Relaxed structures from a DFT study of a free-standing (111) film of 2 cation layers cut from polar orthorhombic (Pca21) ZrO2; polar axis c, in-plane lattice relaxed, with areas as cut, bare, faces named by its polarization as cut

They can include metastable forms, forms that only their symmetry keeps from distorting, and reference structures, such as a clean host or a free molecule. Many lattices were held, and may come from another functional. Learned potentials proposed many of the starting structures, and made any amorphous part.

A film (16 O and 8 Zr atoms), relaxed in r2SCAN+rVV10 with the lattice free:
24
Lattice="6.7685 0.0096 0 3.3794 5.8684 0 0 0 19.1" pbc="T T F"
O 3.189 2.284 7.011
O 8.202 5.348 7.006
O 4.957 5.353 7.012
O 6.591 2.369 7.212
Zr 3.195 4.324 7.603
Zr 1.508 1.388 8.053
Zr 4.894 1.397 8.059
Zr 6.579 4.324 8.058
O 6.578 0.245 8.779
O 4.745 3.431 8.751
O 8.422 3.445 8.779
O 3.208 0.41 8.9
O 1.422 1.437 10.229
O 4.979 1.457 10.238
O 6.57 4.22 10.238
O 3.21 4.316 10.571
Zr 3.201 0.414 11.115
Zr 6.587 0.413 11.127
Zr 8.28 3.354 11.126
Zr 4.895 3.345 11.173
O 3.196 2.261 12.02
O 4.98 5.359 12.021
O 8.187 5.356 12.001
O 6.591 2.369 12.094
